Relaxed structures from a DFT study of Zr(NMe2)4 adsorbed on α-quartz SiO2(0001) with 9.7 geminal silanols per nm²

They can include metastable forms and reference structures, such as a clean host or a free molecule. Learned potentials proposed many of the starting structures, and made any amorphous part.

A slab (C8H52N4O84Si35Zr), relaxed in r2SCAN+rVV10 with the first 56 atoms held:
184
Lattice="12.8783 0 0 -6.4392 11.153 0 0 0 33" pbc="T T F"
O 4.898 0.035 5
H 0.004 0.703 5.009
O 0.299 1.628 5
H 8.283 2.296 5.009
O 8.578 3.221 5
H 3.683 3.89 5.009
O 3.978 4.815 5
H -0.916 5.483 5.009
O -0.621 6.408 5
H 7.363 7.076 5.009
O 7.658 8.001 5
H 2.764 8.669 5.009
O 3.058 9.595 5
H -1.836 10.263 5.009
H 6.634 0.006 5.192
H 2.035 1.599 5.192
H 10.314 3.192 5.192
H 5.714 4.786 5.192
H 1.115 6.379 5.192
H -3.485 7.972 5.192
H 4.794 9.565 5.192
O 7.541 0.274 5.441
O 2.942 1.867 5.441
O -1.658 3.46 5.441
O 6.621 5.053 5.441
O 2.022 6.647 5.441
O -2.578 8.24 5.441
O 5.701 9.833 5.441
Si 4.106 0.968 6.098
Si -0.493 2.562 6.098
Si 7.786 4.155 6.098
Si 3.187 5.748 6.098
Si -1.413 7.341 6.098
Si 6.866 8.935 6.098
Si 2.267 10.528 6.098
O 9.677 0.513 6.697
O 5.077 2.107 6.697
O 0.478 3.7 6.697
O 8.757 5.293 6.697
O 4.157 6.887 6.697
O -0.442 8.48 6.697
O -5.042 10.073 6.697
O -0.869 1.538 7.291
O 7.41 3.131 7.291
O 2.81 4.724 7.291
O -1.789 6.317 7.291
O 6.49 7.911 7.291
O 1.891 9.504 7.291
O -2.709 11.097 7.291
Si 10.744 0.739 7.89
Si 6.144 2.333 7.89
Si 1.545 3.926 7.89
Si -3.054 5.519 7.89
Si 5.224 7.113 7.89
Si 0.625 8.706 7.89
Si -3.974 10.299 7.89
O 6.615 0.912 8.484
O 2.018 2.506 8.485
O 10.3 4.101 8.487
O 5.697 5.692 8.483
O 1.096 7.285 8.483
O -3.5 8.88 8.484
O 4.776 10.472 8.485
O 10.067 1.575 9.095
O 5.467 3.167 9.096
O 0.866 4.76 9.096
O 9.143 6.357 9.094
O 4.547 7.947 9.096
O -0.056 9.539 9.094
O -4.651 11.133 9.097
Si 1.748 1.475 9.7
Si 10.03 3.069 9.7
Si 5.427 4.662 9.697
Si 0.826 6.255 9.698
Si -3.772 7.851 9.7
Si 4.505 9.441 9.699
Si -0.098 11.033 9.697
O 4.889 0.088 10.371
O 0.295 1.682 10.374
O 8.576 3.278 10.372
O 3.974 4.867 10.371
O -0.624 6.463 10.377
O 7.66 8.073 10.382
O 3.049 9.645 10.37
O 7.482 0.115 10.819
O 2.889 1.713 10.82
O -1.706 3.304 10.821
O 6.571 4.901 10.816
O 1.97 6.492 10.815
O -2.628 8.085 10.819
O 5.644 9.683 10.82
Si 4.185 1.027 11.485
Si -0.412 2.616 11.49
Si 7.871 4.221 11.48
Si 3.269 5.811 11.479
Si -1.331 7.404 11.486
Si 6.942 9.007 11.492
Si 2.343 10.588 11.479
O 9.851 0.532 11.975
O 5.259 2.118 11.989
O 0.66 3.705 12.003
O 8.942 5.314 11.984
O 4.34 6.904 11.979
O -0.263 8.501 11.991
O -4.883 10.108 12.018
O 3.737 0.195 12.795
O -0.868 1.78 12.795
O 7.421 3.392 12.792
O 2.819 4.987 12.794
O -1.778 6.575 12.8
O 6.49 8.166 12.795
O 1.899 9.762 12.797
Si 10.753 0.884 13.277
Si 6.172 2.487 13.278
Si 1.58 4.073 13.286
Si -3.026 5.665 13.281
Si 5.243 7.259 13.281
Si 0.649 8.858 13.283
Si -3.954 10.456 13.301
O 6.917 1.243 13.996
O 2.345 2.833 13.993
O -2.286 4.413 13.99
O 5.984 6.011 13.994
O 1.387 7.608 13.997
O -3.216 9.195 13.997
O 5.027 10.784 14.005
H 6.505 0.378 14.192
H 1.94 1.967 14.21
H 10.178 3.545 14.176
H 5.578 5.139 14.175
H 0.98 6.738 14.183
H -3.631 8.33 14.187
H 4.617 9.912 14.17
O 1.601 0.225 14.325
H 8.866 1.599 14.256
O 9.821 1.794 14.269
H 4.291 3.198 14.262
O 5.246 3.395 14.276
H -0.292 4.763 14.304
O 0.659 4.97 14.3
H 7.973 6.361 14.293
O 8.927 6.556 14.293
H 3.348 7.946 14.262
O 4.302 8.146 14.284
H -1.229 9.571 14.276
O -0.273 9.758 14.293
H 0.656 0.016 14.419
H 4.417 1.034 15.421
H 7.139 8.329 15.426
H -0.724 2.424 15.479
H 0.852 2.823 16.182
H 5.956 9.414 16.168
H -2.217 10.637 16.255
C 4.358 0.557 16.413
C -0.157 2.48 16.422
C 6.772 8.722 16.388
H 3.494 3.124 16.639
H 10.766 0.617 16.73
H -3.472 8.054 16.691
H 5.335 0.708 16.898
H 6.349 7.865 16.936
H -0.639 3.263 17.029
N -0.116 1.212 17.107
N -5.068 9.386 17.129
N 3.272 1.088 17.195
C 3.432 2.485 17.533
C -4.004 8.497 17.546
C 11.456 0.79 17.568
Zr 1.534 0.172 17.781
H 4.335 2.665 18.134
H 2.575 2.841 18.121
H -3.263 9.039 18.147
H 5.088 11.003 18.129
H 10.992 1.534 18.233
H -4.379 7.669 18.166
N 1.475 0.054 19.849
H 6.476 9.676 19.817
H 2.929 1.514 20.253
C -5.864 10.305 20.533
C 2.24 0.85 20.781
H 6.266 10.843 21.137
H -5.322 9.631 21.216
H 1.594 1.474 21.418
H 2.842 0.22 21.454

A slab (C8H52N4O84Si35Zr), relaxed in r2SCAN+rVV10 with the first 56 atoms held:
184
Lattice="12.8783 0 0 -6.4392 11.153 0 0 0 33" pbc="T T F"
O 4.898 0.035 5
H 0.004 0.703 5.009
O 0.299 1.628 5
H 8.283 2.296 5.009
O 8.578 3.221 5
H 3.683 3.89 5.009
O 3.978 4.815 5
H -0.916 5.483 5.009
O -0.621 6.408 5
H 7.363 7.076 5.009
O 7.658 8.001 5
H 2.764 8.669 5.009
O 3.058 9.595 5
H -1.836 10.263 5.009
H 6.634 0.006 5.192
H 2.035 1.599 5.192
H 10.314 3.192 5.192
H 5.714 4.786 5.192
H 1.115 6.379 5.192
H -3.485 7.972 5.192
H 4.794 9.565 5.192
O 7.541 0.274 5.441
O 2.942 1.867 5.441
O -1.658 3.46 5.441
O 6.621 5.053 5.441
O 2.022 6.647 5.441
O -2.578 8.24 5.441
O 5.701 9.833 5.441
Si 4.106 0.968 6.098
Si -0.493 2.562 6.098
Si 7.786 4.155 6.098
Si 3.187 5.748 6.098
Si -1.413 7.341 6.098
Si 6.866 8.935 6.098
Si 2.267 10.528 6.098
O 9.677 0.513 6.697
O 5.077 2.107 6.697
O 0.478 3.7 6.697
O 8.757 5.293 6.697
O 4.157 6.887 6.697
O -0.442 8.48 6.697
O -5.042 10.073 6.697
O -0.869 1.538 7.291
O 7.41 3.131 7.291
O 2.81 4.724 7.291
O -1.789 6.317 7.291
O 6.49 7.911 7.291
O 1.891 9.504 7.291
O -2.709 11.097 7.291
Si 10.744 0.739 7.89
Si 6.144 2.333 7.89
Si 1.545 3.926 7.89
Si -3.054 5.519 7.89
Si 5.224 7.113 7.89
Si 0.625 8.706 7.89
Si -3.974 10.299 7.89
O 6.621 0.909 8.473
O 2.008 2.502 8.485
O 10.302 4.11 8.504
O 5.695 5.688 8.474
O 1.101 7.287 8.485
O -3.508 8.88 8.487
O 4.797 10.482 8.496
O 10.054 1.577 9.085
O 5.467 3.162 9.095
O 0.867 4.755 9.095
O 9.133 6.372 9.091
O 4.572 7.955 9.106
O -0.077 9.532 9.083
O -4.652 11.129 9.1
Si 1.732 1.472 9.699
Si 10.018 3.063 9.704
Si 5.42 4.658 9.686
Si 0.824 6.25 9.691
Si -3.765 7.864 9.718
Si 4.534 9.45 9.713
Si -0.127 11.028 9.675
O 4.851 0.102 10.318
O 3.955 4.855 10.338
O 0.27 1.663 10.361
O 8.554 3.274 10.355
O -0.631 6.439 10.36
O 3.064 9.659 10.355
O 7.709 8.137 10.472
O 7.435 0.08 10.817
O 2.862 1.718 10.829
O -1.732 3.274 10.844
O 6.554 4.906 10.812
O 1.96 6.484 10.817
O -2.593 8.096 10.806
O 5.659 9.695 10.852
Si 2.324 10.589 11.45
Si 4.17 1.022 11.463
Si -0.437 2.569 11.499
Si 7.855 4.217 11.466
Si 3.259 5.785 11.459
Si -1.314 7.392 11.473
Si 6.955 9.057 11.58
O 9.777 0.592 11.926
O 5.257 2.119 11.944
O 0.636 3.654 12.018
O 8.937 5.306 11.961
O 4.341 6.871 11.954
O -0.215 8.459 11.969
O -4.939 10.169 12.203
O 3.77 0.177 12.767
O -0.893 1.709 12.793
O 7.407 3.391 12.78
O 2.82 4.942 12.765
O -1.77 6.56 12.783
O 6.455 8.168 12.842
O 1.935 9.741 12.775
Si 10.672 0.883 13.245
Si 6.16 2.467 13.242
Si 1.587 4.025 13.275
Si -3.021 5.648 13.25
Si 5.223 7.216 13.268
Si 0.692 8.826 13.259
Si -3.896 10.483 13.432
O 6.918 1.216 13.939
O -3.096 9.148 13.944
O 2.358 2.794 13.981
O -2.288 4.397 13.961
O 5.982 5.969 13.969
O 1.438 7.573 13.972
H 4.317 9.853 14.029
O 4.775 10.712 13.988
H 6.513 0.349 14.136
H 10.169 3.525 14.127
H 5.58 5.091 14.14
H 1.028 6.701 14.145
H -3.511 8.276 14.077
H 8.824 1.647 14.232
O 9.78 1.84 14.235
H 1.99 1.919 14.241
H -0.284 4.783 14.236
H 7.973 6.361 14.222
H 3.293 7.814 14.243
H -1.192 9.512 14.249
H 4.285 3.143 14.271
O 5.238 3.355 14.261
O 0.675 4.949 14.279
O 8.93 6.537 14.267
O 4.243 8.041 14.288
O -0.235 9.706 14.273
O 1.872 0.145 14.629
H 4.339 0.406 15.235
H 6.223 9.908 15.257
H -0.8 3.017 15.559
H -4.761 8.504 15.785
H 11.946 1.29 15.866
H 6.577 7.635 15.973
N 6.475 9.751 16.233
C 4.679 0.571 16.257
H 5.296 1.481 16.259
C -0.677 2.25 16.334
C 7.183 8.468 16.345
H -1.1 10.89 16.539
H 4.579 8.908 16.685
Zr 1.548 0.402 16.767
H 1.055 4.288 16.755
N 0.667 2.218 16.861
H 4.702 10.663 16.923
C 5.233 9.716 17.022
H 11.445 2.443 17.111
N 3.557 0.705 17.161
H 7.413 8.281 17.393
C 1.083 3.458 17.472
H 2.102 3.364 17.849
H 5.491 9.57 18.069
H 0.429 3.726 18.316
H 4.619 2.002 18.441
C 4.053 1.059 18.48
H -3.815 9.472 18.696
N -5.276 10.985 18.743
H 4.738 0.293 18.875
H 3.231 1.18 19.185
H -0.307 1.254 19.2
C -4.577 9.884 19.366
C 0.226 0.425 19.668
H 7.626 9.062 19.659
H 5.915 10.853 20.029
H -4.059 10.203 20.285
H 0.735 0.814 20.565

A slab (C8H52N4O84Si35Zr), relaxed in r2SCAN+rVV10 with the first 56 atoms held:
184
Lattice="12.8783 0 0 -6.4392 11.153 0 0 0 33" pbc="T T F"
O 4.898 0.035 5
H 0.004 0.703 5.009
O 0.299 1.628 5
H 8.283 2.296 5.009
O 8.578 3.221 5
H 3.683 3.89 5.009
O 3.978 4.815 5
H -0.916 5.483 5.009
O -0.621 6.408 5
H 7.363 7.076 5.009
O 7.658 8.001 5
H 2.764 8.669 5.009
O 3.058 9.595 5
H -1.836 10.263 5.009
H 6.634 0.006 5.192
H 2.035 1.599 5.192
H 10.314 3.192 5.192
H 5.714 4.786 5.192
H 1.115 6.379 5.192
H -3.485 7.972 5.192
H 4.794 9.565 5.192
O 7.541 0.274 5.441
O 2.942 1.867 5.441
O -1.658 3.46 5.441
O 6.621 5.053 5.441
O 2.022 6.647 5.441
O -2.578 8.24 5.441
O 5.701 9.833 5.441
Si 4.106 0.968 6.098
Si -0.493 2.562 6.098
Si 7.786 4.155 6.098
Si 3.187 5.748 6.098
Si -1.413 7.341 6.098
Si 6.866 8.935 6.098
Si 2.267 10.528 6.098
O 9.677 0.513 6.697
O 5.077 2.107 6.697
O 0.478 3.7 6.697
O 8.757 5.293 6.697
O 4.157 6.887 6.697
O -0.442 8.48 6.697
O -5.042 10.073 6.697
O -0.869 1.538 7.291
O 7.41 3.131 7.291
O 2.81 4.724 7.291
O -1.789 6.317 7.291
O 6.49 7.911 7.291
O 1.891 9.504 7.291
O -2.709 11.097 7.291
Si 10.744 0.739 7.89
Si 6.144 2.333 7.89
Si 1.545 3.926 7.89
Si -3.054 5.519 7.89
Si 5.224 7.113 7.89
Si 0.625 8.706 7.89
Si -3.974 10.299 7.89
O 6.62 0.916 8.491
O 2.016 2.507 8.485
O 10.309 4.107 8.497
O 5.704 5.689 8.47
O 1.088 7.284 8.489
O -3.49 8.89 8.5
O 4.774 10.467 8.474
O 10.092 1.58 9.107
O 5.44 3.159 9.081
O 0.867 4.756 9.1
O 9.135 6.358 9.084
O 4.55 7.942 9.098
O -0.058 9.537 9.093
O -4.666 11.151 9.091
Si 1.753 1.492 9.715
Si 10.051 3.075 9.715
Si 5.391 4.655 9.67
Si 0.811 6.25 9.701
Si -3.778 7.845 9.699
Si 4.503 9.439 9.689
Si -0.101 11.029 9.695
O 3.928 4.885 10.306
O 7.638 8.063 10.347
O 3.042 9.634 10.347
O 4.887 0.071 10.37
O 8.579 3.275 10.362
O -0.652 6.438 10.362
O 0.344 1.768 10.455
O 7.473 0.098 10.825
O 2.919 1.719 10.809
O -1.701 3.328 10.85
O 6.513 4.858 10.814
O 1.938 6.496 10.834
O -2.651 8.054 10.842
O 5.641 9.691 10.811
Si 4.198 1.022 11.483
Si 7.834 4.206 11.451
Si 3.252 5.8 11.456
Si -1.359 7.347 11.496
Si 6.945 9.006 11.462
Si 2.337 10.561 11.467
Si -0.401 2.685 11.572
O 8.852 5.364 11.921
O 4.34 6.899 11.934
O 9.841 0.506 11.966
O 5.287 2.099 11.979
O -0.281 8.427 12.016
O -4.85 10.087 11.967
O 0.59 3.796 12.19
O 3.752 0.187 12.794
O -0.9 1.787 12.823
O 7.437 3.374 12.783
O 2.862 4.951 12.76
O -1.817 6.493 12.796
O 6.501 8.167 12.77
O 1.902 9.705 12.77
Si -3.126 5.645 13.233
Si 5.249 7.251 13.226
Si 10.743 0.853 13.267
Si 6.19 2.464 13.272
Si 0.668 8.788 13.275
Si -3.935 10.426 13.264
Si 1.633 4.102 13.42
O 2.439 2.77 13.922
O 5.997 6 13.932
O 5.054 10.745 13.95
O 6.935 1.208 13.982
O 10.334 4.343 13.975
O 1.42 7.548 13.993
O -3.185 9.167 13.959
H 9.929 3.459 14.066
H 5.584 5.134 14.124
H -3.615 8.3 14.118
H 4.652 9.867 14.117
H 6.527 0.338 14.158
H 8.822 1.472 14.243
H 7.915 6.415 14.241
H 1.097 6.629 14.174
O 8.873 6.599 14.242
H 3.374 7.946 14.236
O 4.327 8.151 14.236
H -1.199 9.53 14.248
H -5.829 11.112 14.218
O 1.567 0.118 14.301
O 9.773 1.692 14.288
H 1.986 1.98 14.265
H 4.309 3.156 14.268
O 5.268 3.35 14.288
O -0.24 9.694 14.299
O 0.955 4.932 14.61
H -1.31 5.454 15.298
H 3.218 5.872 15.27
H -0.529 1.071 15.744
H -1.17 2.704 15.823
H -0.091 7.459 15.904
H -1.85 7.684 16.005
H 4.622 5.252 16.156
N -1.174 5.682 16.282
C 3.655 5.762 16.262
C -0.627 1.943 16.399
C -0.995 7.136 16.417
H -3.263 5.754 16.66
H 3.869 6.767 16.655
H 1.682 0.598 16.847
N 0.659 2.442 16.83
Zr 0.823 4.459 16.761
H 10.372 4.169 16.906
C -2.367 5.243 17.023
N 2.771 5.014 17.128
H 11.606 1.64 17.24
C 1.468 1.452 17.503
H -0.904 7.383 17.474
H 2.418 1.89 17.813
H -2.219 5.462 18.079
H 4.342 4.167 18.253
H 0.963 1.064 18.401
C 3.426 4.758 18.399
N 0.268 4.757 18.759
H 1.086 6.694 18.792
H 3.724 5.695 18.896
H -0.62 2.896 19.136
H 2.766 4.212 19.073
C 0.513 6.013 19.43
C -0.424 3.844 19.637
H -0.419 6.527 19.724
H -1.39 4.247 19.986
H 1.094 5.87 20.355
H 0.166 3.631 20.544

The free adsorbate (C8H24N4Zr), relaxed in r2SCAN+rVV10:
37
C8H24N4Zr
Zr -0.014 -0.035 -0.059
C -2.877 0.528 -0.406
N -1.589 0.994 -0.876
C -1.697 2.142 -1.742
H -3.42 1.306 0.153
H -3.525 0.201 -1.233
H -2.759 -0.329 0.271
H -2.291 1.92 -2.641
H -0.706 2.466 -2.064
H -2.187 2.99 -1.237
C 0.08 -0.951 2.973
N -0.17 0.088 2.002
C -0.607 1.316 2.629
H -0.819 -1.182 3.566
H 0.394 -1.875 2.482
H 0.869 -0.666 3.685
H -0.829 2.079 1.877
H 0.158 1.728 3.306
H -1.521 1.169 3.226
C -0.915 -2.794 -1.477
N -0.015 -1.989 -0.689
C 1.163 -2.717 -0.265
H -1.785 -2.207 -1.777
H -1.274 -3.672 -0.918
H -0.432 -3.169 -2.391
H 1.838 -2.065 0.307
H 0.915 -3.573 0.381
H 1.74 -3.102 -1.119
C 2.555 0.446 -1.757
N 1.713 0.906 -0.675
C 2.291 2.036 0.016
H 2.109 -0.42 -2.253
H 2.701 1.227 -2.518
H 3.555 0.153 -1.402
H 1.647 2.36 0.838
H 3.277 1.797 0.444
H 2.429 2.896 -0.657
